Relaxed structures from a DFT study of MoOCl4 adsorbed on amorphous Si2N2O with 1.7 NH2, 3.4 OH and 3.4 NH per nm²

They can include metastable forms and reference structures, such as a clean host or a free molecule. Learned potentials proposed many of the starting structures, and made any amorphous part.

A slab (Cl4H24MoN38O19Si35), relaxed in r2SCAN+rVV10 with the first 43 atoms held:
121
Lattice="10.922 0 0 0.0679 10.7905 0 0 0 33" pbc="T T F"
H 0.708 9.594 5
H 10.115 7.177 5.79
N 0.896 10.101 5.853
H 7.609 5.787 5.981
H 4.85 7.588 6.139
H 3.106 3.447 6.18
H 0.412 4.178 6.151
H 6.426 8.573 6.28
H 3.903 5.499 6.486
H 7.761 3.693 6.649
O 9.733 1.228 6.785
H 4.053 0.94 6.923
N 7.094 8.241 6.956
Si 10.594 10.637 6.956
N 2.712 3.195 7.079
Si 4.576 6.609 7.206
Si 7.427 6.565 7.23
Si 10.137 7.73 7.165
N 9.49 9.339 7.226
N 7.232 0.273 7.261
Si 1.631 9.395 7.302
H 3.095 9.39 7.338
N 7.762 3.068 7.436
Si 1.142 3.917 7.402
H 6.286 0.528 7.525
Si 8.35 1.5 7.583
N 0.922 7.84 7.628
Si 3.59 1.934 7.909
Si 7.85 9.495 7.861
N 6.018 6.035 8.082
N 8.939 6.819 8.06
N 0.775 10.541 8.269
N 3.588 7.161 8.469
O 0.424 2.97 8.571
N 1.164 5.246 8.554
Si 1.85 6.815 8.665
O 4.874 2.335 8.835
O 2.588 1.441 9.069
Si 8.107 3.356 9.133
N 8.503 1.684 9.304
N 9.365 4.446 9.44
Si 9.002 6.091 9.548
Si 0.161 4.258 9.594
Si 1.455 0.443 9.608
N 7.655 9.658 9.613
Si 6.165 5.471 9.734
N 6.687 3.832 9.954
Si 3.833 7.182 10.185
Si 7.764 0.541 10.26
Si 5.564 2.569 10.291
O 10.335 6.618 10.284
N 2.101 7.262 10.344
O 2.448 10.04 10.271
N 7.527 6.317 10.399
O 4.802 5.903 10.504
N 0.423 1.039 10.884
N 6.266 1.111 10.978
O 4.388 8.388 11.127
Si 1.805 8.786 11.066
N 0.135 9.114 11.089
O 4.58 3.37 11.278
N 0.43 4.019 11.314
Si 7.965 9.206 11.316
N 8.794 10.727 11.541
Si 10.437 7.636 11.555
Si 10.462 10.619 11.691
Si 0.83 2.417 11.861
Si 8.027 6.416 12.04
N 8.84 7.923 11.991
N 2.449 2.216 12.308
N 6.642 9.325 12.423
Si 5.928 0.182 12.469
Si 3.669 3.37 12.587
Si 3.976 8.978 12.647
N 9.001 5.147 12.736
Si 10.76 5.062 12.707
N 0.381 6.728 12.692
N 2.306 8.68 12.715
N 4.315 10.676 12.762
O 3.172 4.816 13.097
O 10.892 2.158 13.25
N 6.926 6.459 13.329
O 10.7 10.493 13.331
Si 3.243 1.125 13.408
O 6.604 1.008 13.719
O 6.708 3.729 13.709
Si 6.414 8.077 13.678
Si 1.381 7.662 13.774
N 4.357 2.417 13.859
Si 7.721 4.983 13.947
N 4.758 8.158 13.91
N 0.625 4.561 14.145
Si 0.328 0.912 14.242
Si 6.005 2.394 14.345
H 4.218 7.421 14.361
H 10.904 9.193 14.421
N 2.012 0.692 14.511
Si 2.256 5.004 14.469
H 0.282 3.745 14.625
N 2.357 6.674 14.781
O 0.482 8.485 14.859
H 8.155 8.827 14.915
O 7.227 8.602 15.054
H 2.219 0.031 15.253
H 3.314 3.35 15.464
N 8.271 4.881 15.528
O 10.551 1.02 15.687
O 2.842 4.156 15.722
H 9.612 0.842 15.797
H 2.261 6.93 15.758
H 9.026 5.427 15.906
N 6.307 2.405 16.02
H 7.958 4.126 16.123
H 6.388 1.518 16.498
H 5.808 3.066 16.599
Cl 4.933 9.916 16.675
Cl 5.594 6.693 16.759
Cl 8.008 10.556 17.311
Mo 6.698 8.604 17.401
Cl 8.701 7.47 17.483
O 6.342 8.582 19.014

A slab (Cl4H24MoN38O19Si35), relaxed in r2SCAN+rVV10 with the first 43 atoms held:
121
Lattice="10.922 0 0 0.0679 10.7905 0 0 0 33" pbc="T T F"
H 0.708 9.594 5
H 10.115 7.177 5.79
N 0.896 10.101 5.853
H 7.609 5.787 5.981
H 4.85 7.588 6.139
H 3.106 3.447 6.18
H 0.412 4.178 6.151
H 6.426 8.573 6.28
H 3.903 5.499 6.486
H 7.761 3.693 6.649
O 9.733 1.228 6.785
H 4.053 0.94 6.923
N 7.094 8.241 6.956
Si 10.594 10.637 6.956
N 2.712 3.195 7.079
Si 4.576 6.609 7.206
Si 7.427 6.565 7.23
Si 10.137 7.73 7.165
N 9.49 9.339 7.226
N 7.232 0.273 7.261
Si 1.631 9.395 7.302
H 3.095 9.39 7.338
N 7.762 3.068 7.436
Si 1.142 3.917 7.402
H 6.286 0.528 7.525
Si 8.35 1.5 7.583
N 0.922 7.84 7.628
Si 3.59 1.934 7.909
Si 7.85 9.495 7.861
N 6.018 6.035 8.082
N 8.939 6.819 8.06
N 0.775 10.541 8.269
N 3.588 7.161 8.469
O 0.424 2.97 8.571
N 1.164 5.246 8.554
Si 1.85 6.815 8.665
O 4.874 2.335 8.835
O 2.588 1.441 9.069
Si 8.107 3.356 9.133
N 8.503 1.684 9.304
N 9.365 4.446 9.44
Si 9.002 6.091 9.548
Si 0.161 4.258 9.594
Si 1.456 0.442 9.61
N 7.652 9.66 9.612
Si 6.162 5.467 9.73
N 6.685 3.828 9.953
Si 3.832 7.178 10.187
Si 7.765 0.54 10.259
Si 5.564 2.567 10.293
O 10.336 6.61 10.289
N 2.101 7.258 10.345
O 2.447 10.034 10.266
N 7.524 6.31 10.383
O 4.795 5.893 10.498
N 0.432 1.042 10.89
N 6.268 1.111 10.98
O 4.386 8.382 11.13
Si 1.801 8.783 11.065
N 0.13 9.111 11.074
O 4.594 3.364 11.303
N 0.425 4.021 11.32
Si 7.957 9.207 11.325
N 8.796 10.726 11.537
Si 10.424 7.64 11.554
Si 10.465 10.616 11.686
Si 0.831 2.421 11.873
Si 8.01 6.407 12.024
N 8.823 7.913 11.973
N 2.452 2.232 12.334
N 6.629 9.327 12.42
Si 5.922 0.17 12.459
Si 3.675 3.38 12.606
Si 3.976 8.979 12.649
Si 10.749 5.076 12.713
N 0.368 6.745 12.702
N 2.302 8.689 12.715
N 4.306 10.686 12.75
N 8.99 5.154 12.752
O 3.191 4.828 13.118
O 10.894 2.15 13.263
N 6.855 6.433 13.261
O 10.714 10.475 13.315
Si 3.245 1.128 13.424
O 6.605 0.985 13.724
Si 6.432 8.069 13.697
O 6.854 3.66 13.766
Si 1.368 7.684 13.78
N 4.373 2.426 13.883
N 4.763 8.183 13.919
Si 7.69 5.055 13.965
N 0.628 4.566 14.141
Si 0.323 0.883 14.238
Si 6.017 2.377 14.321
H 4.218 7.473 14.405
N 2.009 0.706 14.526
Si 2.252 5.032 14.473
H 10.753 9.077 14.521
H 0.337 3.7 14.564
N 2.353 6.699 14.783
O 0.494 8.486 14.9
O 7.366 8.347 15.006
H 2.222 0.054 15.273
H 7.256 9.172 15.495
H 3.167 3.34 15.609
N 8.022 5.286 15.607
O 10.524 0.997 15.676
H 9.629 0.668 15.809
O 2.815 4.225 15.762
H 2.206 6.934 15.76
H 8.216 6.246 15.871
N 6.249 2.394 16.071
H 8.624 4.656 16.116
Cl 4.796 10.36 16.186
H 7.25 2.447 16.255
H 5.89 3.28 16.429
Cl 7.836 10.716 17.187
Mo 5.676 0.813 17.889
Cl 3.766 2.068 17.988
Cl 6.854 2.425 19.044
O 5.482 10.55 19.142

A slab (Cl4H24MoN38O19Si35), relaxed in r2SCAN+rVV10 with the first 43 atoms held:
121
Lattice="10.922 0 0 0.0679 10.7905 0 0 0 33" pbc="T T F"
H 0.708 9.594 5
H 10.115 7.177 5.79
N 0.896 10.101 5.853
H 7.609 5.787 5.981
H 4.85 7.588 6.139
H 3.106 3.447 6.18
H 0.412 4.178 6.151
H 6.426 8.573 6.28
H 3.903 5.499 6.486
H 7.761 3.693 6.649
O 9.733 1.228 6.785
H 4.053 0.94 6.923
N 7.094 8.241 6.956
Si 10.594 10.637 6.956
N 2.712 3.195 7.079
Si 4.576 6.609 7.206
Si 7.427 6.565 7.23
Si 10.137 7.73 7.165
N 9.49 9.339 7.226
N 7.232 0.273 7.261
Si 1.631 9.395 7.302
H 3.095 9.39 7.338
N 7.762 3.068 7.436
Si 1.142 3.917 7.402
H 6.286 0.528 7.525
Si 8.35 1.5 7.583
N 0.922 7.84 7.628
Si 3.59 1.934 7.909
Si 7.85 9.495 7.861
N 6.018 6.035 8.082
N 8.939 6.819 8.06
N 0.775 10.541 8.269
N 3.588 7.161 8.469
O 0.424 2.97 8.571
N 1.164 5.246 8.554
Si 1.85 6.815 8.665
O 4.874 2.335 8.835
O 2.588 1.441 9.069
Si 8.107 3.356 9.133
N 8.503 1.684 9.304
N 9.365 4.446 9.44
Si 9.002 6.091 9.548
Si 0.161 4.258 9.594
Si 1.455 0.443 9.608
N 7.655 9.658 9.613
Si 6.165 5.471 9.734
N 6.687 3.832 9.954
Si 3.833 7.182 10.185
Si 7.763 0.541 10.26
Si 5.564 2.569 10.291
O 10.335 6.618 10.284
N 2.102 7.262 10.344
O 2.448 10.04 10.271
N 7.527 6.317 10.398
O 4.802 5.903 10.504
N 0.422 1.04 10.883
N 6.266 1.111 10.978
O 4.388 8.388 11.128
Si 1.805 8.786 11.066
N 0.135 9.114 11.088
O 4.579 3.37 11.278
N 0.429 4.019 11.314
Si 7.965 9.207 11.318
N 8.794 10.728 11.541
Si 10.436 7.637 11.553
Si 10.462 10.62 11.69
Si 0.83 2.417 11.862
Si 8.026 6.417 12.039
N 8.84 7.923 11.99
N 2.448 2.217 12.308
N 6.641 9.326 12.424
Si 5.929 0.183 12.47
Si 3.668 3.371 12.587
Si 3.976 8.98 12.648
N 9 5.148 12.735
Si 10.76 5.062 12.706
N 0.38 6.728 12.691
N 2.306 8.681 12.716
N 4.315 10.678 12.762
O 3.171 4.818 13.097
O 10.892 2.158 13.251
N 6.926 6.46 13.328
O 10.703 10.493 13.328
Si 3.242 1.127 13.409
O 6.603 1.011 13.719
O 6.705 3.732 13.708
Si 6.415 8.078 13.68
Si 1.378 7.663 13.774
N 4.356 2.419 13.861
Si 7.72 4.984 13.946
N 4.759 8.163 13.913
N 0.623 4.562 14.146
Si 0.328 0.911 14.242
Si 6.004 2.397 14.346
H 4.219 7.428 14.368
H 10.901 9.195 14.417
N 2.011 0.693 14.512
Si 2.255 5.006 14.469
H 0.286 3.74 14.619
N 2.354 6.676 14.781
O 0.473 8.484 14.856
H 8.184 8.692 14.948
O 7.23 8.591 15.059
H 2.219 0.036 15.256
H 3.317 3.354 15.462
N 8.27 4.886 15.528
O 10.548 1.016 15.686
O 2.841 4.157 15.722
H 9.61 0.826 15.794
H 2.259 6.931 15.758
H 9.043 5.415 15.894
N 6.306 2.411 16.02
H 7.958 4.132 16.124
H 6.391 1.526 16.502
H 5.809 3.075 16.598
Cl 4.931 9.923 16.66
Cl 5.572 6.697 16.774
Cl 7.999 10.556 17.324
Mo 6.683 8.608 17.407
Cl 8.683 7.467 17.49
O 6.323 8.59 19.018

A slab (Cl4H24MoN38O19Si35), relaxed in r2SCAN+rVV10 with the first 43 atoms held:
121
Lattice="10.922 0 0 0.0679 10.7905 0 0 0 33" pbc="T T F"
H 0.708 9.594 5
H 10.115 7.177 5.79
N 0.896 10.101 5.853
H 7.609 5.787 5.981
H 4.85 7.588 6.139
H 3.106 3.447 6.18
H 0.412 4.178 6.151
H 6.426 8.573 6.28
H 3.903 5.499 6.486
H 7.761 3.693 6.649
O 9.733 1.228 6.785
H 4.053 0.94 6.923
N 7.094 8.241 6.956
Si 10.594 10.637 6.956
N 2.712 3.195 7.079
Si 4.576 6.609 7.206
Si 7.427 6.565 7.23
Si 10.137 7.73 7.165
N 9.49 9.339 7.226
N 7.232 0.273 7.261
Si 1.631 9.395 7.302
H 3.095 9.39 7.338
N 7.762 3.068 7.436
Si 1.142 3.917 7.402
H 6.286 0.528 7.525
Si 8.35 1.5 7.583
N 0.922 7.84 7.628
Si 3.59 1.934 7.909
Si 7.85 9.495 7.861
N 6.018 6.035 8.082
N 8.939 6.819 8.06
N 0.775 10.541 8.269
N 3.588 7.161 8.469
O 0.424 2.97 8.571
N 1.164 5.246 8.554
Si 1.85 6.815 8.665
O 4.874 2.335 8.835
O 2.588 1.441 9.069
Si 8.107 3.356 9.133
N 8.503 1.684 9.304
N 9.365 4.446 9.44
Si 9.002 6.091 9.548
Si 0.161 4.258 9.594
Si 1.463 0.434 9.608
N 7.666 9.639 9.602
Si 6.159 5.458 9.727
N 6.68 3.819 9.955
Si 7.774 0.515 10.23
Si 3.829 7.16 10.19
Si 5.58 2.541 10.291
O 10.34 6.606 10.285
N 2.1 7.251 10.348
O 2.457 10.025 10.259
N 7.518 6.303 10.379
O 4.774 5.852 10.489
N 0.461 1.041 10.902
N 6.248 1.052 10.895
Si 1.807 8.779 11.069
N 0.136 9.112 11.074
O 4.386 8.348 11.152
N 0.444 4.017 11.321
Si 7.963 9.201 11.317
O 4.691 3.269 11.444
Si 10.424 7.641 11.547
N 8.801 10.724 11.519
Si 10.468 10.617 11.686
Si 0.851 2.42 11.885
Si 7.992 6.407 12.025
N 8.823 7.906 11.963
Si 5.912 0.148 12.383
N 2.481 2.223 12.393
N 6.623 9.317 12.395
Si 3.696 3.366 12.677
Si 10.738 5.084 12.698
N 8.985 5.16 12.742
N 0.371 6.745 12.691
N 2.301 8.693 12.721
Si 3.98 8.952 12.672
N 4.304 10.68 12.745
O 10.916 2.156 13.268
O 3.207 4.768 13.258
N 6.848 6.437 13.264
O 10.706 10.488 13.312
Si 3.208 1.051 13.446
O 6.601 1.046 13.548
Si 6.452 8.085 13.709
O 6.811 3.728 13.842
Si 1.35 7.692 13.784
Si 7.726 5.079 13.997
N 4.781 8.213 13.96
N 4.388 2.402 14.064
N 0.574 4.583 14.145
Si 0.298 0.886 14.255
Si 6.204 2.343 14.413
N 1.987 0.656 14.549
Si 2.178 5.048 14.543
H 4.274 7.478 14.45
H 10.709 9.08 14.523
H 0.276 3.72 14.571
N 2.331 6.71 14.778
H 3.955 2.775 14.924
O 0.454 8.486 14.887
O 7.389 8.525 14.965
H 2.193 0.057 15.341
H 7.804 7.792 15.439
N 8.366 5.358 15.529
O 10.491 1.021 15.679
H 9.532 1.102 15.728
H 9.365 5.418 15.66
O 2.536 4.158 15.847
H 2.305 6.985 15.76
N 6.734 2.01 15.973
H 6.588 1.069 16.312
H 7.857 5.112 16.366
Cl 5.293 4.855 16.481
H 6.522 2.686 16.697
Cl 3.741 1.838 17.279
Mo 3.058 4.057 17.692
Cl 2.657 6.348 17.954
O 1.603 3.613 18.364
Cl 4.343 4.071 19.579

A slab (Cl4H24MoN38O19Si35), relaxed in r2SCAN+rVV10 with the first 43 atoms held:
121
Lattice="10.922 0 0 0.0679 10.7905 0 0 0 33" pbc="T T F"
H 0.708 9.594 5
H 10.115 7.177 5.79
N 0.896 10.101 5.853
H 7.609 5.787 5.981
H 4.85 7.588 6.139
H 3.106 3.447 6.18
H 0.412 4.178 6.151
H 6.426 8.573 6.28
H 3.903 5.499 6.486
H 7.761 3.693 6.649
O 9.733 1.228 6.785
H 4.053 0.94 6.923
N 7.094 8.241 6.956
Si 10.594 10.637 6.956
N 2.712 3.195 7.079
Si 4.576 6.609 7.206
Si 7.427 6.565 7.23
Si 10.137 7.73 7.165
N 9.49 9.339 7.226
N 7.232 0.273 7.261
Si 1.631 9.395 7.302
H 3.095 9.39 7.338
N 7.762 3.068 7.436
Si 1.142 3.917 7.402
H 6.286 0.528 7.525
Si 8.35 1.5 7.583
N 0.922 7.84 7.628
Si 3.59 1.934 7.909
Si 7.85 9.495 7.861
N 6.018 6.035 8.082
N 8.939 6.819 8.06
N 0.775 10.541 8.269
N 3.588 7.161 8.469
O 0.424 2.97 8.571
N 1.164 5.246 8.554
Si 1.85 6.815 8.665
O 4.874 2.335 8.835
O 2.588 1.441 9.069
Si 8.107 3.356 9.133
N 8.503 1.684 9.304
N 9.365 4.446 9.44
Si 9.002 6.091 9.548
Si 0.161 4.258 9.594
Si 1.459 0.44 9.613
N 7.654 9.66 9.609
Si 6.164 5.467 9.733
N 6.685 3.828 9.951
Si 3.83 7.174 10.189
Si 7.762 0.543 10.26
Si 5.563 2.569 10.293
O 10.338 6.612 10.282
N 2.1 7.255 10.345
O 2.449 10.029 10.261
N 7.525 6.31 10.39
O 4.795 5.89 10.497
N 0.437 1.041 10.889
N 6.266 1.111 10.973
O 4.382 8.375 11.135
Si 1.804 8.779 11.067
N 0.133 9.109 11.071
O 4.59 3.361 11.298
N 0.422 4.02 11.319
Si 7.959 9.205 11.323
N 8.8 10.722 11.527
Si 10.428 7.637 11.551
Si 10.472 10.614 11.684
Si 0.837 2.423 11.874
Si 8.014 6.409 12.035
N 8.828 7.914 11.97
N 2.453 2.231 12.344
N 6.626 9.33 12.403
Si 5.91 0.173 12.453
Si 3.69 3.368 12.617
Si 10.746 5.07 12.72
N 0.368 6.737 12.697
N 2.3 8.68 12.717
Si 3.973 8.976 12.654
N 4.298 10.68 12.743
N 8.985 5.152 12.762
O 3.205 4.819 13.122
O 10.892 2.149 13.258
N 6.871 6.453 13.283
O 10.71 10.476 13.312
Si 3.246 1.124 13.432
O 6.597 0.968 13.719
Si 6.436 8.087 13.692
O 6.798 3.689 13.763
Si 1.365 7.672 13.781
N 4.387 2.407 13.884
N 4.768 8.192 13.928
Si 7.676 5.047 13.976
N 0.634 4.562 14.142
Si 0.325 0.885 14.233
Si 6.046 2.368 14.364
H 4.237 7.451 14.384
N 2.006 0.675 14.523
Si 2.263 5.017 14.475
H 10.75 9.077 14.509
H 0.334 3.708 14.584
N 2.353 6.688 14.782
O 0.478 8.473 14.891
O 7.38 8.441 14.982
H 2.264 10.764 15.231
H 7.329 9.337 15.328
H 3.366 3.4 15.501
N 8.026 5.229 15.617
H 9.54 1.016 15.668
O 10.502 0.995 15.664
O 2.827 4.17 15.738
H 2.24 6.937 15.759
H 8.421 6.107 15.924
O 4.697 10.464 15.938
N 6.429 2.353 16.022
H 8.385 4.452 16.152
H 6.341 3.22 16.533
H 6.178 1.574 16.61
Cl 4.934 7.552 17.317
Cl 2.327 9.328 17.525
Mo 4.575 9.8 17.454
Cl 6.787 9.979 18.12
Cl 4.077 0.74 18.883

A slab (Cl4H24MoN38O19Si35), relaxed in r2SCAN+rVV10 with the first 43 atoms held:
121
Lattice="10.922 0 0 0.0679 10.7905 0 0 0 33" pbc="T T F"
H 0.708 9.594 5
H 10.115 7.177 5.79
N 0.896 10.101 5.853
H 7.609 5.787 5.981
H 4.85 7.588 6.139
H 3.106 3.447 6.18
H 0.412 4.178 6.151
H 6.426 8.573 6.28
H 3.903 5.499 6.486
H 7.761 3.693 6.649
O 9.733 1.228 6.785
H 4.053 0.94 6.923
N 7.094 8.241 6.956
Si 10.594 10.637 6.956
N 2.712 3.195 7.079
Si 4.576 6.609 7.206
Si 7.427 6.565 7.23
Si 10.137 7.73 7.165
N 9.49 9.339 7.226
N 7.232 0.273 7.261
Si 1.631 9.395 7.302
H 3.095 9.39 7.338
N 7.762 3.068 7.436
Si 1.142 3.917 7.402
H 6.286 0.528 7.525
Si 8.35 1.5 7.583
N 0.922 7.84 7.628
Si 3.59 1.934 7.909
Si 7.85 9.495 7.861
N 6.018 6.035 8.082
N 8.939 6.819 8.06
N 0.775 10.541 8.269
N 3.588 7.161 8.469
O 0.424 2.97 8.571
N 1.164 5.246 8.554
Si 1.85 6.815 8.665
O 4.874 2.335 8.835
O 2.588 1.441 9.069
Si 8.107 3.356 9.133
N 8.503 1.684 9.304
N 9.365 4.446 9.44
Si 9.002 6.091 9.548
Si 0.161 4.258 9.594
Si 1.461 0.44 9.615
N 7.653 9.66 9.61
Si 6.164 5.467 9.735
N 6.684 3.828 9.951
Si 3.83 7.173 10.191
Si 7.757 0.547 10.261
Si 5.56 2.57 10.295
O 10.338 6.614 10.279
N 2.1 7.255 10.344
O 2.45 10.027 10.26
N 7.525 6.311 10.386
O 4.795 5.889 10.495
N 0.436 1.041 10.887
N 6.264 1.11 10.973
O 4.382 8.372 11.141
Si 1.805 8.778 11.069
N 0.134 9.108 11.069
O 4.586 3.36 11.298
N 0.421 4.02 11.318
Si 7.955 9.203 11.331
N 8.802 10.717 11.518
Si 10.429 7.636 11.551
Si 10.476 10.613 11.684
Si 0.835 2.424 11.876
Si 8.013 6.408 12.033
N 8.828 7.913 11.968
N 2.45 2.229 12.343
N 6.626 9.331 12.411
Si 5.907 0.174 12.459
Si 3.686 3.367 12.618
Si 10.743 5.069 12.722
N 0.367 6.737 12.697
N 2.298 8.68 12.719
Si 3.971 8.976 12.661
N 4.295 10.682 12.743
N 8.982 5.152 12.759
O 3.2 4.82 13.12
O 10.882 2.148 13.252
N 6.865 6.453 13.272
O 10.704 10.475 13.309
Si 3.241 1.125 13.438
O 6.598 0.977 13.713
O 6.778 3.697 13.746
Si 6.436 8.083 13.705
Si 1.361 7.673 13.785
N 4.381 2.408 13.886
N 4.768 8.2 13.938
Si 7.666 5.046 13.972
N 0.633 4.56 14.14
Si 0.314 0.887 14.233
Si 6.043 2.373 14.363
H 4.236 7.465 14.403
N 1.994 0.681 14.523
Si 2.261 5.018 14.476
H 10.733 9.066 14.523
H 0.323 3.72 14.6
N 2.351 6.689 14.782
O 0.474 8.471 14.894
O 7.39 8.402 14.99
H 2.185 0 15.251
H 3.355 3.397 15.507
H 7.218 9.182 15.527
N 8.016 5.214 15.61
H 9.527 0.98 15.671
O 10.488 0.994 15.661
O 2.825 4.173 15.74
H 2.247 6.939 15.761
H 8.421 6.08 15.936
O 4.587 10.545 15.916
N 6.439 2.355 16.014
H 8.315 4.422 16.157
H 6.295 1.531 16.579
H 6.285 3.191 16.56
Cl 4.886 7.62 17.336
Mo 4.543 9.878 17.436
Cl 2.293 9.43 17.596
Cl 6.831 10.047 17.912
Cl 4.175 0.774 18.94

A slab (H24N38O18Si35), relaxed in r2SCAN+rVV10 with the first 43 atoms held:
115
Lattice="10.922 0 0 0.0679 10.7905 0 0 0 29" pbc="T T F"
H 0.708 9.594 5
H 10.115 7.177 5.79
N 0.896 10.101 5.853
H 7.609 5.787 5.981
H 4.85 7.588 6.139
H 3.106 3.447 6.18
H 0.412 4.178 6.151
H 6.426 8.573 6.28
H 3.903 5.499 6.486
H 7.761 3.693 6.649
O 9.733 1.228 6.785
H 4.053 0.94 6.923
N 7.094 8.241 6.956
Si 10.594 10.637 6.956
N 2.712 3.195 7.079
Si 4.576 6.609 7.206
Si 7.427 6.565 7.23
Si 10.137 7.73 7.165
N 9.49 9.339 7.226
N 7.232 0.273 7.261
Si 1.631 9.395 7.302
H 3.095 9.39 7.338
N 7.762 3.068 7.436
Si 1.142 3.917 7.402
H 6.286 0.528 7.525
Si 8.35 1.5 7.583
N 0.922 7.84 7.628
Si 3.59 1.934 7.909
Si 7.85 9.495 7.861
N 6.018 6.035 8.082
N 8.939 6.819 8.06
N 0.775 10.541 8.269
N 3.588 7.161 8.469
O 0.424 2.97 8.571
N 1.164 5.246 8.554
Si 1.85 6.815 8.665
O 4.874 2.335 8.835
O 2.588 1.441 9.069
Si 8.107 3.356 9.133
N 8.503 1.684 9.304
N 9.365 4.446 9.44
Si 9.002 6.091 9.548
Si 0.161 4.258 9.594
Si 1.459 0.439 9.608
N 7.656 9.655 9.61
Si 6.165 5.468 9.731
N 6.687 3.829 9.954
Si 3.833 7.174 10.189
Si 7.765 0.535 10.253
Si 5.567 2.565 10.289
O 10.336 6.614 10.285
N 2.102 7.257 10.347
O 2.452 10.035 10.272
N 7.525 6.314 10.396
O 4.796 5.889 10.499
N 0.431 1.039 10.885
N 6.264 1.104 10.961
O 4.387 8.367 11.147
Si 1.812 8.781 11.071
N 0.141 9.109 11.087
O 4.595 3.358 11.298
N 0.423 4.019 11.318
Si 7.958 9.206 11.319
N 8.797 10.726 11.534
Si 10.431 7.636 11.552
Si 10.464 10.615 11.681
Si 0.832 2.419 11.861
Si 8.01 6.418 12.041
N 8.834 7.92 11.985
N 2.449 2.226 12.325
Si 5.922 0.176 12.447
N 6.629 9.328 12.409
Si 3.678 3.37 12.601
Si 10.745 5.064 12.71
N 0.372 6.729 12.694
N 2.312 8.674 12.724
Si 3.988 8.971 12.667
N 8.986 5.152 12.753
N 4.309 10.68 12.756
O 3.179 4.818 13.108
O 10.892 2.158 13.251
N 6.903 6.471 13.322
O 10.711 10.486 13.319
Si 3.242 1.125 13.413
O 6.606 1.013 13.683
Si 6.445 8.112 13.726
O 6.727 3.738 13.805
Si 1.376 7.66 13.773
N 4.36 2.417 13.883
Si 7.705 5.032 13.979
N 4.776 8.211 13.965
N 0.614 4.563 14.148
Si 0.326 0.904 14.23
Si 6.017 2.375 14.354
H 4.254 7.461 14.412
H 10.881 9.18 14.416
N 2.007 0.682 14.517
Si 2.247 5.003 14.469
H 0.3 3.717 14.593
N 2.343 6.672 14.788
O 0.469 8.482 14.859
H 8.206 8.456 15.062
O 7.255 8.586 15.066
H 2.272 10.76 15.212
H 3.339 3.367 15.444
N 8.201 5.061 15.589
H 9.54 0.993 15.654
O 10.502 1.008 15.662
O 2.821 4.14 15.719
H 2.217 6.916 15.764
H 8.975 5.628 15.898
N 6.357 2.261 16.025
H 8.094 4.226 16.146
H 6.269 1.35 16.452
H 5.994 2.969 16.648
